Relaxed point defects in ZnSnRb2Se4 (I-4)

Each is one defect in a periodic cell, named by the atoms that it adds and removes. Nearby atoms may have rearranged, and its site needn't be the most stable one. Unless it was free, the lattice is the bulk crystal's, which may come from another functional.

Se in place of one Rb atom (Rb11Se25Sn6Zn6, charge -3), loosely relaxed in r2SCAN:
48
Lattice="-7.6469 0 8.8136 -7.6469 0 -8.8136 -3.8234 -11.4703 -4.4068" pbc="T T T"
Se -9.504 -6.468 -10.019
Zn -7.666 -7.583 -8.787
Rb -11.63 -11.189 -8.646
Se -9.007 -1.932 -7.877
Se -8.852 -9.488 -7.773
Sn -7.657 -11.436 -6.632
Se -11.791 -7.771 -6.636
Sn -7.808 -3.783 -6.589
Se -13.077 -9.823 -5.835
Se -9.734 -5.101 -5.584
Se -5.69 -10.275 -5.531
Se -5.974 -2.594 -5.255
Rb -7.713 -7.671 -4.597
Zn -11.487 -11.128 -4.474
Zn -11.487 -3.821 -4.403
Rb -15.103 -7.491 -4.281
Se -17.926 -9.508 -3.641
Se -5.051 -5.681 -3.371
Se -10.32 -1.927 -3.417
Se -10.176 -9.511 -3.15
Se -12.548 -5.553 -2.988
Rb -15.477 -3.761 -2.469
Sn -3.826 -7.672 -2.31
Rb -7.682 -3.666 -2.182
Rb -15.459 -11.426 -2.115
Sn -11.321 -7.547 -2.019
Sn -11.421 -0.068 -1.847
Se -5.882 -8.924 -1.505
Se -13.599 -1.376 -1.059
Se -13.321 -8.75 -0.89
Se -5.662 -1.06 -0.829
Se -9.367 -6.462 -0.735
Rb -11.421 -3.752 -0.002
Zn -7.461 -7.956 0.139
Rb -3.978 -4.112 0.305
Se -8.793 -9.838 0.929
Se -8.905 -1.511 0.939
Se -14.153 -5.648 1.035
Se -6.102 -6.447 1.541
Sn -7.67 -3.845 1.699
Rb -11.324 -7.679 2.138
Rb -3.932 -0.215 2.421
Se -9.633 -4.855 3.235
Se -5.873 -2.84 3.388
Rb -7.648 -0.079 4.131
Zn -11.558 -3.827 4.303
Se -10.417 -1.795 5.176
Zn -7.7 -0.074 8.743

Se in place of one Rb atom (Rb11Se25Sn6Zn6, charge -2, atomic moments summing to 0.7 μB), loosely relaxed in r2SCAN:
48
Lattice="-7.6469 0 8.8136 -7.6469 0 -8.8136 -3.8234 -11.4703 -4.4068" pbc="T T T"
Se -9.487 -6.556 -10.018
Zn -7.693 -7.655 -8.694
Se -8.846 -1.992 -8.257
Se -8.923 -9.658 -7.969
Sn -15.203 -11.308 -6.858
Rb -11.648 -8.039 -6.757
Sn -7.699 -11.399 -6.579
Sn -7.869 -3.667 -6.578
Se -9.998 -5.14 -6.147
Se -5.457 -2.598 -6.006
Se -5.814 -10.153 -5.405
Se -13.482 -10.373 -5.12
Zn -11.456 -4.113 -4.579
Rb -15.321 -7.633 -4.527
Rb -7.844 -7.374 -4.511
Se -7.993 -2.195 -4.377
Zn -11.45 -11.446 -4.282
Se -18.041 -9.43 -3.645
Se -5.072 -5.628 -3.424
Se -10.227 -9.55 -3.272
Se -12.717 -5.833 -3.345
Se -10.175 -2.415 -3.283
Sn -3.891 -7.622 -2.275
Rb -15.368 -11.211 -2.167
Rb -15.268 -3.807 -2.178
Sn -11.46 -7.655 -2.113
Rb -7.437 -3.74 -1.579
Se -13.346 -1.023 -1.188
Se -9.538 -6.283 -1.128
Se -5.765 -8.715 -0.94
Se -13.266 -8.782 -0.724
Se -5.553 -1.069 -0.623
Rb -3.78 -3.953 -0.319
Rb -11.569 -3.718 -0.111
Zn -7.688 -7.446 0.002
Rb -11.378 -11.385 0.28
Se -14.269 -5.688 1.088
Se -6.427 -5.639 1.147
Se -8.82 -1.891 1.144
Se -8.879 -9.147 1.229
Rb -11.575 -7.406 2.299
Rb -3.531 -0.09 2.29
Sn -7.612 -3.745 2.393
Se -9.494 -4.913 3.646
Se -5.736 -2.619 3.675
Zn -11.497 -11.43 4.292
Zn -11.557 -3.695 4.286
Se -10.355 -1.851 5.448

Se in place of one Zn atom (Rb12Se25Sn6Zn5, charge +2), loosely relaxed in r2SCAN:
48
Lattice="-7.6469 0 8.8136 -7.6469 0 -8.8136 -3.8234 -11.4703 -4.4068" pbc="T T T"
Se -9.442 -6.818 -10.447
Zn -7.735 -7.705 -8.91
Se -8.689 -1.747 -7.877
Se -8.836 -9.523 -7.742
Sn -7.425 -3.774 -6.714
Rb -11.524 -7.614 -6.639
Sn -7.671 -11.417 -6.479
Se -9.75 -4.564 -6.071
Se -13.296 -10.297 -5.41
Se -5.722 -2.609 -5.266
Se -6.125 -10.128 -4.884
Rb -15.327 -7.69 -4.695
Rb -8.024 -7.287 -4.543
Zn -11.478 -3.827 -4.406
Rb -7.634 -0.034 -4.063
Se -12.542 -5.911 -3.681
Se -5.109 -5.693 -3.499
Se -18.102 -9.636 -3.444
Se -10.234 -9.593 -3.378
Se -10.305 -1.959 -3.379
Rb -15.067 -3.868 -2.288
Sn -11.461 -7.687 -2.226
Sn -4.131 -7.65 -2.247
Sn -11.4 -0.049 -2.102
Rb -15.233 -11.374 -2.017
Rb -7.682 -3.783 -2.004
Se -9.553 -6.509 -1.027
Se -5.691 -1.227 -0.912
Se -5.728 -8.879 -0.761
Se -13.3 -8.753 -0.82
Se -13.011 -1.257 -0.487
Rb -11.454 -11.45 -0.441
Rb -3.679 -3.968 -0.383
Zn -7.596 -0.012 0.036
Zn -7.743 -7.705 0.072
Rb -11.291 -3.992 0.385
Se -14.159 -5.695 0.751
Se -6.512 -5.708 0.942
Se -8.81 -1.888 1.038
Se -8.896 -9.679 1.115
Rb -11.627 -7.695 2.222
Sn -7.636 -3.818 2.231
Rb -3.862 -0.074 2.385
Se -9.571 -4.984 3.443
Se -5.825 -2.687 3.595
Se -11.461 -11.428 4.027
Zn -11.364 -3.73 4.466
Se -10.196 -1.777 5.502

Se in place of one Zn atom (Rb12Se25Sn6Zn5, charge +1, atomic moments summing to 0.6 μB), relaxed in r2SCAN:
48
Lattice="-7.6469 0 8.8136 -7.6469 0 -8.8136 -3.8234 -11.4703 -4.4068" pbc="T T T"
Se -9.457 -6.529 -10.115
Se -8.824 -2.039 -8.152
Se -8.826 -9.513 -7.774
Rb -11.501 -7.621 -6.653
Sn -7.587 -3.805 -6.709
Sn -7.686 -11.428 -6.527
Se -9.672 -4.871 -5.729
Se -13.3 -10.28 -5.412
Se -5.83 -2.564 -5.367
Se -6.12 -10.197 -4.918
Rb -15.257 -7.577 -4.693
Rb -7.864 -7.412 -4.385
Zn -11.478 -3.864 -4.407
Zn -3.852 -3.701 -4.372
Rb -7.645 -0.002 -4.018
Se -17.965 -9.37 -3.711
Se -12.582 -5.875 -3.541
Se -10.228 -9.612 -3.358
Se -5.091 -5.644 -3.433
Se -10.311 -1.947 -3.43
Sn -3.91 -7.579 -2.29
Sn -11.453 -7.706 -2.197
Rb -15.111 -3.764 -2.242
Rb -15.317 -11.332 -2.052
Rb -7.732 -3.811 -2.08
Sn -11.392 -0.046 -2.123
Se -9.543 -6.541 -0.984
Se -5.74 -1.224 -0.979
Se -5.622 -8.848 -0.914
Se -13.313 -8.802 -0.846
Se -12.979 -1.226 -0.492
Rb -3.851 -3.967 -0.221
Zn -7.647 -7.74 -0.004
Zn -15.325 -7.65 -0.047
Zn -7.607 -0.007 0.036
Rb -11.329 -3.99 0.352
Se -14.122 -5.719 0.893
Se -8.817 -9.691 1.009
Se -6.536 -5.734 0.986
Se -8.83 -1.884 1.031
Rb -11.571 -7.746 2.179
Sn -7.69 -3.825 2.237
Rb -3.777 -0.116 2.347
Se -9.641 -4.954 3.446
Se -5.813 -2.713 3.544
Rb -7.619 -0.004 4.026
Se -11.461 -11.445 4.065
Se -10.267 -1.769 5.396

Se in place of one Sn atom (Rb12Se25Sn5Zn6, charge +2), loosely relaxed in r2SCAN:
48
Lattice="-7.6469 0 8.8136 -7.6469 0 -8.8136 -3.8234 -11.4703 -4.4068" pbc="T T T"
Se -9.639 -6.554 -9.801
Zn -7.643 -7.828 -8.795
Se -8.963 -9.678 -8.004
Se -8.997 -2.116 -7.75
Sn -15.069 -11.281 -6.697
Sn -7.789 -11.466 -6.645
Rb -11.402 -7.541 -6.603
Sn -7.702 -3.98 -6.533
Se -5.896 -10.19 -5.501
Se -13.299 -10.117 -5.381
Se -5.797 -2.901 -5.208
Se -9.508 -5.056 -5.137
Rb -7.762 -0.108 -4.553
Zn -11.511 -11.431 -4.364
Zn -11.524 -3.859 -4.408
Rb -15.374 -7.742 -3.992
Rb -7.598 -7.623 -4.004
Se -17.725 -10.315 -3.9
Se -10.289 -9.515 -3.43
Se -12.688 -5.766 -3.405
Se -4.899 -5.611 -3.349
Se -10.361 -1.963 -3.259
Se -3.781 -7.499 -2.334
Sn -11.461 -7.634 -2.205
Rb -15.309 -3.78 -2.244
Rb -7.691 -3.774 -2.079
Se -5.542 -8.567 -1.08
Se -13.348 -8.869 -0.986
Se -9.606 -6.416 -0.926
Se -5.761 -1.153 -0.901
Se -13.191 -0.735 -0.796
Rb -3.832 -3.815 -0.448
Rb -11.536 -3.755 -0.127
Zn -7.576 -7.412 0.023
Rb -11.421 -11.382 0.098
Zn -0.598 -0.111 0.112
Se -8.535 -9.589 0.592
Se -14.318 -5.685 0.693
Se -6.346 -5.565 0.93
Se -8.837 -1.927 0.975
Rb -11.438 -7.617 2.027
Rb -3.955 -0.107 2.141
Sn -7.602 -3.773 2.217
Rb -11.386 -0.187 2.429
Se -9.435 -5.085 3.415
Se -5.813 -2.615 3.601
Zn -11.241 -3.808 4.329
Se -10.28 -1.844 5.394

Se in place of one Sn atom (Rb12Se25Sn5Zn6, charge +1, atomic moments summing to 0.6 μB), loosely relaxed in r2SCAN:
48
Lattice="-7.6469 0 8.8136 -7.6469 0 -8.8136 -3.8234 -11.4703 -4.4068" pbc="T T T"
Se -9.394 -6.461 -9.94
Se -8.901 -9.631 -8.029
Se -9.033 -2.155 -7.845
Rb -11.367 -7.518 -6.682
Sn -15.149 -11.292 -6.623
Sn -7.649 -3.911 -6.554
Se -5.905 -10.219 -5.52
Se -13.283 -10.135 -5.413
Se -5.766 -2.7 -5.341
Se -9.477 -4.989 -5.172
Rb -7.781 -0.031 -4.458
Zn -11.501 -11.448 -4.367
Zn -11.516 -3.846 -4.407
Rb -15.4 -7.73 -4.075
Rb -7.619 -7.627 -4.141
Se -17.787 -10.279 -3.83
Se -4.945 -5.682 -3.463
Se -10.279 -9.525 -3.447
Se -12.664 -5.786 -3.442
Se -10.396 -1.934 -3.251
Sn -3.976 -0.004 -2.271
Sn -11.432 -7.637 -2.2
Se -3.855 -7.475 -2.231
Rb -15.217 -3.729 -2.183
Rb -7.659 -3.796 -2.146
Se -5.801 -8.79 -1.239
Se -13.279 -8.835 -0.914
Se -9.581 -6.442 -0.926
Se -5.745 -1.173 -0.903
Se -13.178 -0.755 -0.602
Rb -3.84 -3.933 -0.497
Rb -11.492 -3.775 -0.08
Zn -15.241 -7.705 -0.015
Zn -7.584 -7.586 -0.034
Rb -11.457 -11.438 0.152
Zn -0.637 -0.091 0.159
Se -8.768 -9.553 0.878
Se -14.12 -5.716 0.927
Se -6.39 -5.653 0.876
Se -8.823 -1.939 0.964
Rb -11.433 -7.615 2.196
Sn -7.595 -3.821 2.172
Rb -3.961 -0.093 2.199
Rb -11.311 -0.08 2.42
Se -9.45 -5.031 3.425
Se -5.809 -2.641 3.549
Zn -11.347 -3.799 4.295
Se -10.305 -1.875 5.384

Rb in place of one Se atom (Rb13Se23Sn6Zn6, charge +1), loosely relaxed in r2SCAN:
48
Lattice="-7.6469 0 8.8136 -7.6469 0 -8.8136 -3.8234 -11.4703 -4.4068" pbc="T T T"
Rb -10.931 -10.968 -11.461
Se -9.585 -6.378 -9.681
Se -8.77 -9.544 -8.173
Rb -11.655 -11.271 -7.92
Se -9.027 -2.158 -7.945
Sn -7.722 -11.226 -6.614
Rb -11.226 -7.473 -6.643
Sn -7.563 -3.764 -6.591
Se -5.801 -2.306 -5.363
Se -5.782 -10.206 -5.293
Se -13.636 -10.417 -5.152
Se -9.31 -4.936 -5.157
Rb -15.287 -7.567 -4.782
Zn -11.43 -3.881 -4.502
Zn -3.856 -3.575 -4.355
Rb -7.475 -7.537 -3.962
Se -10.29 -9.543 -3.503
Se -12.569 -5.825 -3.535
Se -10.416 -1.88 -3.445
Se -4.998 -5.339 -3.185
Sn -3.551 -7.451 -2.655
Rb -15.238 -4.081 -2.301
Rb -7.597 -11.458 -2.176
Sn -11.377 -7.631 -2.203
Sn -11.652 -0.046 -2.19
Rb -7.723 -3.71 -2.145
Se -5.482 -8.744 -1.147
Se -9.457 -6.51 -0.965
Se -13.67 -1.148 -1.002
Se -5.72 -1.043 -0.981
Se -13.246 -8.702 -0.854
Rb -11.469 -3.776 -0.419
Rb -11.29 -11.418 -0.335
Rb -4.026 -3.876 -0.18
Zn -7.457 -7.769 -0.103
Zn -15.219 -7.433 -0.095
Zn -7.708 -0.007 0.092
Se -8.785 -2.05 0.892
Se -8.814 -9.53 0.994
Se -13.975 -5.597 1.006
Se -6.457 -5.848 1.077
Rb -11.451 -7.526 2.139
Sn -7.638 -3.906 2.213
Rb -11.052 -0.042 2.423
Se -5.703 -2.708 3.355
Se -9.597 -4.858 3.542
Se -10.099 -1.666 5.614
Zn -8.486 -0.874 7.64

Rb in place of one Se atom (Rb13Se23Sn6Zn6, charge +2, atomic moments summing to 0.6 μB), relaxed in r2SCAN:
48
Lattice="-7.6469 0 8.8136 -7.6469 0 -8.8136 -3.8234 -11.4703 -4.4068" pbc="T T T"
Rb -10.895 -10.932 -11.475
Se -9.5 -6.362 -9.723
Se -8.795 -9.556 -8.152
Rb -11.63 -11.338 -7.928
Se -8.999 -2.119 -7.928
Sn -7.72 -11.235 -6.6
Rb -11.246 -7.518 -6.557
Sn -7.566 -3.771 -6.599
Se -5.779 -2.34 -5.369
Se -5.771 -10.198 -5.301
Se -13.62 -10.421 -5.179
Se -9.317 -4.948 -5.182
Rb -15.244 -7.571 -4.804
Zn -11.429 -3.892 -4.502
Rb -7.52 -7.558 -3.997
Se -10.286 -9.555 -3.499
Se -12.564 -5.837 -3.542
Se -10.418 -1.882 -3.476
Se -5.044 -5.315 -3.244
Rb -15.18 -4.03 -2.369
Sn -3.754 -7.291 -2.333
Sn -11.38 -7.643 -2.213
Sn -11.632 -0.045 -2.216
Rb -7.762 -3.691 -2.14
Se -5.504 -8.764 -1.065
Se -9.469 -6.477 -0.998
Se -13.652 -1.115 -1.011
Se -5.716 -1.05 -0.976
Se -13.232 -8.74 -0.863
Rb -11.49 -3.754 -0.414
Rb -11.285 -11.447 -0.337
Zn -7.533 -7.706 -0.073
Rb -4.008 -3.834 -0.117
Zn -15.175 -7.523 -0.022
Zn -7.707 -0.012 0.094
Se -8.799 -9.546 0.935
Se -8.789 -2.059 0.88
Se -14 -5.605 0.968
Se -6.444 -5.848 1.072
Rb -11.438 -7.527 2.049
Sn -7.644 -3.906 2.202
Rb -3.8 -0.018 2.222
Rb -11.047 -0.053 2.403
Se -5.703 -2.729 3.345
Se -9.592 -4.891 3.536
Zn -11.445 -3.544 4.421
Se -10.098 -1.671 5.624
Zn -8.471 -0.865 7.646

Zn in place of one Se atom (Rb12Se23Sn6Zn7, charge +2), relaxed in r2SCAN:
48
Lattice="-7.6469 0 8.8136 -7.6469 0 -8.8136 -3.8234 -11.4703 -4.4068" pbc="T T T"
Se -9.562 -6.703 -10.01
Se -9.142 -2.316 -7.868
Se -8.754 -9.558 -7.719
Rb -11.38 -7.448 -6.61
Sn -15.25 -11.21 -6.492
Sn -7.672 -3.922 -6.507
Se -5.311 -10.398 -5.671
Se -5.794 -2.536 -5.482
Se -13.263 -10.155 -5.346
Se -9.409 -4.968 -4.982
Rb -7.546 -7.831 -4.463
Zn -11.526 -3.872 -4.399
Zn -11.437 -11.44 -4.285
Rb -15.368 -7.71 -4.279
Rb -7.727 -0.008 -3.932
Se -5.052 -5.696 -3.58
Se -12.65 -5.843 -3.496
Se -10.215 -9.563 -3.326
Se -10.572 -1.894 -3.1
Sn -3.845 -7.708 -2.547
Rb -15.325 -4.023 -2.31
Sn -11.404 -7.626 -2.193
Sn -3.799 -0.038 -2.17
Rb -7.656 -3.798 -2.086
Se -5.684 -8.855 -1.144
Se -13.285 -8.783 -0.915
Se -9.58 -6.421 -0.898
Se -5.593 -1.133 -0.768
Rb -3.888 -4.032 -0.654
Zn -0.331 -0.786 -0.31
Rb -11.385 -11.397 -0.149
Zn -15.271 -7.697 -0.052
Zn -7.542 -7.59 -0.082
Rb -11.58 -3.641 -0.136
Se -13.282 -0.18 -0.093
Se -14.22 -5.661 0.846
Se -6.394 -5.662 0.909
Se -8.794 -1.933 0.949
Se -8.818 -9.416 1.045
Rb -11.502 -7.32 1.946
Sn -7.611 -3.832 2.187
Rb -3.842 -0.125 2.369
Rb -11.205 -0.025 2.562
Se -9.512 -4.961 3.456
Se -5.813 -2.678 3.571
Zn -11.514 -3.766 4.257
Zn -10.928 -9.684 4.646
Se -10.26 -1.904 5.381

Zn in place of one Se atom (Rb12Se23Sn6Zn7, charge +1, atomic moments summing to 0.6 μB), loosely relaxed in r2SCAN:
48
Lattice="-7.6469 0 8.8136 -7.6469 0 -8.8136 -3.8234 -11.4703 -4.4068" pbc="T T T"
Se -9.559 -6.592 -9.958
Zn -7.673 -7.688 -8.837
Se -9.061 -2.288 -7.976
Se -8.786 -9.555 -7.73
Rb -11.419 -7.453 -6.713
Sn -15.253 -11.217 -6.454
Sn -7.664 -3.905 -6.548
Se -5.002 -10.273 -5.698
Se -5.794 -2.571 -5.462
Se -13.264 -10.128 -5.364
Se -9.454 -4.972 -5.097
Rb -7.52 -7.86 -4.608
Zn -11.531 -3.854 -4.402
Rb -15.35 -7.742 -4.146
Rb -7.72 -0.039 -3.897
Se -5.028 -5.729 -3.578
Se -12.63 -5.858 -3.534
Se -10.225 -9.615 -3.366
Se -10.573 -1.913 -3.062
Sn -3.763 -7.706 -2.525
Rb -15.314 -3.979 -2.333
Sn -11.4 -7.664 -2.233
Rb -7.725 -3.921 -2.197
Sn -3.877 -0.018 -1.931
Rb -15.114 -11.464 -1.637
Se -5.633 -8.855 -1.129
Se -5.951 -1.281 -1.022
Se -13.299 -8.755 -0.929
Se -9.581 -6.458 -0.937
Rb -3.944 -3.954 -0.644
Zn -15.481 -0.717 -0.327
Rb -11.447 -11.417 -0.168
Zn -7.534 -7.63 -0.111
Rb -11.573 -3.628 -0.065
Se -13.129 -0.176 0.003
Zn -7.687 -0.034 0.112
Se -14.193 -5.683 0.868
Se -6.45 -5.634 0.851
Se -8.809 -9.471 1.001
Se -8.919 -1.88 1.144
Rb -11.43 -7.29 1.911
Sn -7.646 -3.826 2.192
Rb -3.812 -0.117 2.335
Se -9.486 -4.997 3.501
Se -5.806 -2.665 3.531
Zn -11.477 -3.763 4.337
Zn -10.828 -9.621 4.599
Se -10.325 -1.888 5.488

Zn in place of one Rb atom (Rb11Se24Sn6Zn7, charge +1), loosely relaxed in r2SCAN:
48
Lattice="-7.6469 0 8.8136 -7.6469 0 -8.8136 -3.8234 -11.4703 -4.4068" pbc="T T T"
Se -9.513 -6.453 -9.867
Zn -7.654 -7.666 -8.802
Se -8.862 -9.651 -8.016
Se -8.839 -1.713 -7.56
Rb -11.558 -8.012 -6.762
Sn -15.336 -11.384 -6.616
Sn -7.718 -11.439 -6.632
Sn -7.712 -3.946 -6.626
Se -9.731 -5.149 -5.694
Se -5.79 -10.256 -5.458
Se -13.554 -10.38 -5.163
Zn -8.51 -1.474 -5.123
Se -6.379 -2.595 -4.909
Zn -11.422 -3.848 -4.532
Rb -7.648 -7.574 -4.315
Rb -15.114 -7.605 -4.032
Se -17.912 -9.376 -3.727
Se -10.381 -9.477 -3.613
Se -10.209 -1.873 -3.457
Se -4.999 -5.665 -3.332
Se -12.556 -5.587 -3.262
Rb -7.789 -11.296 -2.296
Rb -15.274 -3.759 -2.313
Sn -3.772 -7.661 -2.243
Sn -11.42 -7.62 -2.222
Rb -7.589 -3.776 -1.891
Se -5.593 -8.926 -0.999
Se -13.32 -8.769 -0.96
Se -9.45 -6.531 -1.025
Se -13.403 -1.181 -1.023
Se -5.638 -1.173 -0.825
Rb -11.38 -3.836 -0.296
Rb -11.501 -11.468 -0.147
Zn -7.497 -7.69 -0.053
Zn -7.676 -0.077 -0.01
Rb -3.756 -3.845 0.182
Se -8.788 -9.627 0.783
Se -14.071 -5.632 0.855
Se -6.396 -5.76 0.998
Se -8.833 -1.97 1.07
Rb -11.384 -7.63 2.117
Sn -7.574 -3.866 2.23
Rb -11.771 -0.101 2.289
Se -5.686 -2.613 3.402
Se -9.395 -5.111 3.516
Zn -11.472 -11.344 4.336
Zn -11.103 -4 4.802
Se -10.325 -1.822 5.27

Zn in place of one Sn atom (Rb12Se24Sn5Zn7, charge -2), relaxed in r2SCAN:
48
Lattice="-7.6469 0 8.8136 -7.6469 0 -8.8136 -3.8234 -11.4703 -4.4068" pbc="T T T"
Se -9.551 -6.572 -9.935
Rb -11.469 -11.345 -9.176
Zn -7.695 -7.602 -8.867
Se -8.806 -2.078 -7.995
Se -8.808 -9.637 -7.931
Rb -11.475 -7.618 -6.832
Sn -15.303 -11.433 -6.633
Sn -7.641 -3.885 -6.629
Se -5.736 -2.608 -5.51
Se -5.772 -10.392 -5.329
Se -13.447 -10.241 -5.345
Se -9.495 -5.014 -5.281
Zn -11.49 -11.425 -4.429
Zn -3.933 -3.881 -4.379
Zn -11.446 -3.784 -4.417
Rb -15.429 -7.673 -4.107
Rb -7.518 -7.644 -4.12
Se -10.264 -1.769 -3.572
Se -10.296 -9.484 -3.498
Se -12.638 -5.746 -3.486
Se -18.043 -9.617 -3.293
Se -4.94 -5.735 -3.299
Rb -7.648 -3.779 -2.263
Rb -15.291 -11.401 -2.217
Zn -3.851 -7.672 -2.187
Sn -11.466 -7.619 -2.202
Rb -15.321 -3.89 -2.225
Sn -3.849 -0.008 -2.212
Se -5.774 -8.761 -1.084
Se -13.329 -1.275 -1.064
Se -9.592 -6.441 -0.958
Se -13.326 -8.805 -0.938
Se -5.722 -1.169 -0.913
Rb -3.805 -3.94 -0.435
Zn -7.626 -7.698 -0.051
Zn -15.189 -0.044 0.05
Rb -11.488 -11.464 0.182
Rb -11.472 -3.862 0.274
Se -6.491 -5.624 0.827
Se -8.817 -1.88 0.989
Se -8.893 -9.486 1.102
Se -14.072 -5.847 1.117
Rb -3.797 -0.022 2.14
Sn -7.621 -3.809 2.181
Rb -11.479 -7.673 2.608
Se -9.505 -4.949 3.461
Se -5.765 -2.616 3.466
Se -10.354 -1.908 5.333

Zn in place of one Sn atom (Rb12Se24Sn5Zn7, charge -1, atomic moments summing to 0.7 μB), relaxed in r2SCAN:
48
Lattice="-7.6469 0 8.8136 -7.6469 0 -8.8136 -3.8234 -11.4703 -4.4068" pbc="T T T"
Se -9.555 -6.564 -9.983
Rb -11.494 -11.385 -9.165
Zn -7.602 -0.021 -8.762
Se -8.838 -9.644 -7.931
Se -8.804 -2.042 -7.946
Rb -11.468 -7.62 -6.753
Sn -15.278 -11.424 -6.622
Sn -7.659 -3.89 -6.609
Se -5.776 -10.352 -5.356
Se -13.419 -10.234 -5.354
Se -5.737 -2.694 -5.423
Se -9.519 -5.019 -5.288
Zn -11.48 -11.428 -4.428
Zn -11.471 -3.793 -4.42
Zn -3.835 -3.889 -4.331
Rb -15.399 -7.683 -4.16
Rb -7.545 -7.632 -4.185
Se -10.29 -1.79 -3.552
Se -10.29 -9.491 -3.484
Se -12.645 -5.757 -3.481
Se -18.035 -9.607 -3.284
Se -4.937 -5.736 -3.262
Rb -15.278 -11.452 -2.197
Zn -3.827 -7.679 -2.202
Sn -11.468 -7.625 -2.202
Rb -15.281 -3.855 -2.212
Rb -7.678 -3.762 -2.224
Sn -3.848 -0.007 -2.216
Se -5.784 -8.744 -1.157
Se -13.327 -1.197 -1.003
Se -13.328 -8.822 -0.934
Se -9.612 -6.43 -0.939
Se -5.711 -1.167 -0.921
Rb -3.789 -3.914 -0.368
Zn -15.353 -7.665 -0.092
Zn -7.617 -7.626 -0.075
Rb -11.461 -11.446 0.192
Rb -11.499 -3.85 0.257
Se -6.464 -5.63 0.861
Se -8.823 -9.486 1.045
Se -14.14 -5.834 1.047
Se -8.813 -1.901 0.958
Rb -3.836 -0.041 2.144
Sn -7.633 -3.809 2.184
Rb -11.481 -7.668 2.481
Se -9.507 -4.992 3.444
Se -5.791 -2.623 3.482
Se -10.316 -1.896 5.343

Sn in place of one Rb atom (Rb11Se24Sn7Zn6, charge +1), relaxed in r2SCAN:
48
Lattice="-7.6469 0 8.8136 -7.6469 0 -8.8136 -3.8234 -11.4703 -4.4068" pbc="T T T"
Se -9.579 -6.382 -9.794
Se -8.788 -2.015 -8.053
Se -8.913 -9.605 -7.964
Sn -11.438 -11.437 -7.89
Sn -7.675 -11.45 -6.702
Rb -11.401 -7.453 -6.679
Sn -7.665 -3.779 -6.609
Se -13.118 -10.324 -5.744
Se -9.531 -4.988 -5.382
Se -5.851 -10.33 -5.341
Se -5.992 -2.593 -5.1
Rb -15.18 -7.673 -4.601
Rb -7.681 -7.643 -4.462
Zn -11.467 -3.841 -4.499
Zn -3.939 -3.807 -4.379
Se -17.937 -9.448 -3.639
Se -10.2 -1.86 -3.539
Se -5.037 -5.787 -3.382
Se -12.61 -5.744 -3.388
Se -10.247 -9.627 -3.343
Sn -11.432 -0.029 -2.264
Sn -11.478 -7.696 -2.186
Sn -3.756 -7.662 -2.211
Rb -7.765 -4.005 -2.2
Rb -15.271 -3.78 -2.226
Rb -7.378 -11.432 -2.107
Se -6.007 -1.119 -1.343
Se -13.47 -8.836 -1.05
Se -9.56 -6.617 -0.913
Se -13.239 -1.154 -0.885
Se -5.46 -8.893 -0.754
Rb -11.481 -11.459 -0.198
Rb -11.44 -3.917 -0.157
Rb -3.948 -3.725 -0.197
Zn -15.294 -7.528 -0.087
Zn -7.526 -7.744 -0.002
Zn -7.681 -0.014 0.162
Se -8.787 -9.617 0.946
Se -6.511 -5.697 0.955
Se -8.913 -1.905 1.031
Se -14.077 -5.706 1.064
Rb -11.454 -7.663 2.234
Sn -7.692 -3.819 2.226
Rb -11.738 -0.074 2.297
Se -5.708 -2.624 3.331
Se -9.562 -4.962 3.526
Zn -11.458 -11.465 4.391
Se -10.333 -1.888 5.339

Sn in place of one Zn atom (Rb12Se24Sn7Zn5, charge +2), loosely relaxed in r2SCAN:
48
Lattice="-7.6469 0 8.8136 -7.6469 0 -8.8136 -3.8234 -11.4703 -4.4068" pbc="T T T"
Se -9.637 -6.509 -9.783
Zn -7.666 -7.646 -8.822
Se -8.787 -9.525 -7.701
Se -8.891 -1.755 -7.488
Sn -15.262 -11.409 -6.644
Rb -11.486 -7.637 -6.56
Sn -7.554 -3.836 -6.554
Se -5.668 -10.167 -5.578
Se -9.49 -4.949 -5.37
Se -5.69 -2.603 -5.379
Se -13.413 -10.321 -5.319
Rb -15.349 -7.685 -4.57
Sn -3.828 -11.43 -4.37
Zn -11.494 -3.839 -4.412
Rb -7.732 -7.684 -4.279
Rb -7.656 -0.001 -4.206
Se -12.648 -5.837 -3.597
Se -4.993 -5.819 -3.617
Se -10.354 -9.575 -3.419
Se -10.349 -1.953 -3.318
Se -17.849 -9.606 -3.158
Rb -15.315 -4.002 -2.412
Sn -11.505 -7.645 -2.231
Sn -3.94 -7.589 -2.156
Rb -7.558 -3.842 -2.17
Sn -3.849 -0.062 -2.218
Rb -7.818 -11.422 -2.074
Se -13.489 -1.247 -1.189
Se -5.785 -8.869 -1.003
Se -9.592 -6.463 -1.037
Se -13.356 -8.777 -0.899
Se -5.631 -1.2 -0.849
Rb -11.428 -3.766 -0.109
Zn -7.694 -7.644 -0.027
Zn -7.635 -0.047 0.023
Rb -3.739 -3.824 0.209
Se -14.192 -5.542 0.706
Se -6.457 -5.743 0.889
Se -8.8 -1.972 0.933
Se -8.879 -9.54 1.023
Rb -11.531 -7.415 2
Sn -7.616 -3.861 2.15
Rb -11.293 -0.017 2.317
Se -9.512 -4.996 3.412
Se -5.733 -2.681 3.385
Rb -7.632 -0.008 4.258
Zn -11.424 -3.82 4.378
Se -10.247 -1.901 5.394
